Relaxed structures from a DFT study of these cases:
- solid C15H30N3S6Sb (SMILES CCN(CC)C(=S)[S][Sb]([S]C(=S)N(CC)CC)[S]C(=S)N(CC)CC); molecular crystal, 4 formula units per primitive cell, an ordered model of a disordered crystal
- gaseous C15H30N3S6Sb (SMILES CCN(CC)C(=S)[S][Sb]([S]C(=S)N(CC)CC)[S]C(=S)N(CC)CC); 4 formula units per primitive cell, an ordered model of a disordered crystal

They can include metastable forms, forms that only their symmetry keeps from distorting, and reference structures, such as a clean host or a free molecule. Many lattices were held, and may come from another functional.

The crystal (C15H30N3S6Sb), relaxed in rev-vdW-DF2 with the lattice free:
{"group": "P2_1/c", "cell": {"a": 12.293, "b": 13.317, "c": 14.713, "beta": 99.18}, "sites": [["C", "4e", 0.0116, 0.7264, 0.7217], ["C", "4e", 0.0354, 0.6099, 0.3046], ["C", "4e", 0.0453, 0.1163, 0.3599], ["C", "4e", 0.0542, 0.1012, 0.1351], ["C", "4e", 0.1191, 0.6946, 0.6905], ["C", "4e", 0.2627, 0.0357, 0.9773], ["C", "4e", 0.2843, 0.0783, 0.7502], ["C", "4e", 0.3298, 0.2193, 0.8589], ["C", "4e", 0.3301, 0.5985, 0.9441], ["C", "4e", 0.3498, 0.0427, 0.9142], ["C", "4e", 0.3801, 0.5212, 0.7404], ["C", "4e", 0.3913, 0.7351, 0.8523], ["C", "4e", 0.4392, 0.2397, 0.3381], ["C", "4e", 0.4499, 0.5602, 0.8284], ["C", "4e", 0.491, 0.7129, 0.4075], ["H", "4e", 0.0099, 0.7033, 0.7932], ["H", "4e", 0.0221, 0.0602, 0.0713], ["H", "4e", 0.0598, 0.1912, 0.8215], ["H", "4e", 0.0645, 0.5354, 0.2868], ["H", "4e", 0.0817, 0.1757, 0.1156], ["H", "4e", 0.1069, 0.6518, 0.3406], ["H", "4e", 0.1176, 0.7117, 0.6171], ["H", "4e", 0.1261, 0.0601, 0.1713], ["H", "4e", 0.1312, 0.6134, 0.7015], ["H", "4e", 0.1841, 0.0086, 0.9385], ["H", "4e", 0.1896, 0.7341, 0.7307], ["H", "4e", 0.2477, 0.1087, 0.0083], ["H", "4e", 0.2599, 0.2392, 0.3201], ["H", "4e", 0.2896, 0.5179, 0.5335], ["H", "4e", 0.3098, 0.023, 0.2564], ["H", "4e", 0.3144, 0.7285, 0.3638], ["H", "4e", 0.3237, 0.2277, 0.9323], ["H", "4e", 0.3479, 0.5835, 0.6944], ["H", "4e", 0.3636, 0.5314, 0.3854], ["H", "4e", 0.3944, 0.7377, 0.7779], ["H", "4e", 0.4291, 0.0694, 0.9527], ["H", "4e", 0.4309, 0.0274, 0.2034], ["H", "4e", 0.432, 0.2468, 0.5983], ["H", "4e", 0.4376, 0.2345, 0.2634], ["H", "4e", 0.4542, 0.1643, 0.368], ["H", "4e", 0.4778, 0.1019, 0.6869], ["H", "4e", 0.4812, 0.7099, 0.4805], ["H", "4e", 0.4827, 0.0015, 0.3743], ["H", "4e", 0.491, 0.7122, 0.6322], ["H", "4e", 0.4983, 0.6359, 0.3821], ["N", "4e", 0.0032, 0.1639, 0.2819], ["N", "4e", 0.3171, 0.1115, 0.8367], ["N", "4e", 0.3871, 0.6291, 0.8786], ["S", "4e", 0.0583, 0.5127, 0.8631], ["S", "4e", 0.0866, 0.1842, 0.4597], ["S", "4e", 0.2403, 0.165, 0.664], ["S", "4e", 0.2524, 0.6782, 0.9979], ["S", "4e", 0.2865, 0.5465, 0.2216], ["S", "4e", 0.3361, 0.0292, 0.4736], ["Sb", "4e", 0.1646, 0.0131, 0.5501]]}

A free molecule (15 C, 30 H, 3 N, 6 S and 1 Sb atoms), relaxed in rev-vdW-DF2:
55
pbc="F F F"
H -2.11 4.545 0.902
H -3.539 5.091 1.821
H -3.749 4.327 0.225
H -3.632 -0.748 1.075
H -5.144 -0.46 0.171
H -4.895 0.315 1.756
H 2.999 -4.727 1.729
H 2.423 -6.412 1.606
H 2.516 -5.62 3.2
H -1.823 -2.94 3.726
H -1.724 -3.989 5.166
H -1.8 -4.718 3.541
H 0.992 0.058 -4.802
H 2.085 -0.038 -6.209
H 1.223 1.481 -5.858
H 4.016 3.979 -2.366
H 4.631 3.583 -3.997
H 3.774 5.12 -3.716
H -2.634 2.937 2.754
H -4.275 2.7 2.104
H -3.266 0.888 -0.814
H -4.507 1.956 -0.138
H 0.639 -4.79 0.885
H 0.129 -5.692 2.33
H 0.514 -2.974 4.625
H 0.569 -4.746 4.463
H 3.389 0.185 -4.069
H 3.651 1.596 -5.117
H 1.657 3.864 -3.194
H 2.233 3.483 -4.836
S -0.29 2.247 1.948
S 0.461 -1.044 2.942
S 1.601 2.576 -0.994
S -0.976 0.196 -0.1
S 1.364 -2.409 0.458
S 2.083 -0.205 -1.932
C -1.449 1.501 0.966
C 0.796 -2.489 2.092
C 2.092 1.5 -2.23
N -2.748 1.866 0.966
N 0.609 -3.698 2.667
N 2.472 1.957 -3.444
Sb 1.409 0.286 0.638
C -3.154 4.307 1.151
C -4.393 0.006 0.826
C 2.285 -5.457 2.136
C -1.397 -3.873 4.121
C 1.727 0.616 -5.4
C 3.805 4.054 -3.442
C -3.235 2.944 1.833
C -3.749 1.201 0.125
C 0.855 -4.954 1.951
C 0.127 -3.826 4.048
C 2.896 1.057 -4.522
C 2.469 3.389 -3.763

A free molecule (15 C, 30 H, 3 N, 6 S and 1 Sb atoms), relaxed in rev-vdW-DF2:
55
pbc="F F F"
H -3.324 -1.802 3.422
H -3.412 -1.745 5.204
H -2.282 -2.87 4.406
H 1.916 -0.102 3.308
H 2.514 -1.513 4.223
H 1.361 -0.384 4.981
H 2.539 4.428 -2.854
H 4.292 4.759 -2.876
H 3.201 5.819 -1.949
H 2.5 3.526 2.588
H 3.067 5.176 2.964
H 4.103 4.076 2.019
H 0.61 -3.707 -3.192
H 0.567 -4.433 -4.821
H -0.502 -5.06 -3.541
H -4.182 -3.023 -4.892
H -5.247 -3.711 -3.641
H -4.641 -2.042 -3.47
H -2.125 0.218 4.298
H -1.072 -0.819 5.293
H 0.766 -2.222 2.561
H 0.2 -2.506 4.215
H 3.757 2.836 -1.346
H 4.44 4.199 -0.432
H 1.368 5.199 1.106
H 2.948 5.778 0.524
H -0.648 -2.231 -4.785
H -1.768 -3.561 -5.155
H -3.38 -3.589 -1.959
H -2.915 -4.598 -3.35
S -2.319 0.641 1.769
S 0.05 3.033 0.785
S -2.718 -1.257 -1.162
S 0.24 -0.534 0.798
S 1.447 1.831 -1.551
S -0.249 -0.777 -2.749
C -0.95 -0.31 2.061
C 1.385 3.01 -0.284
C -1.691 -1.69 -2.46
N -0.722 -0.914 3.246
N 2.405 3.886 -0.145
N -1.977 -2.744 -3.255
Sb -0.993 0.941 -0.798
C -2.732 -1.867 4.346
C 1.635 -0.877 4.035
C 3.388 4.776 -2.249
C 3.062 4.387 2.197
C -0.048 -4.146 -3.954
C -4.381 -3.054 -3.81
C -1.663 -0.778 4.363
C 0.479 -1.718 3.497
C 3.574 3.874 -1.031
C 2.409 4.9 0.915
C -1.115 -3.138 -4.375
C -3.169 -3.572 -3.038
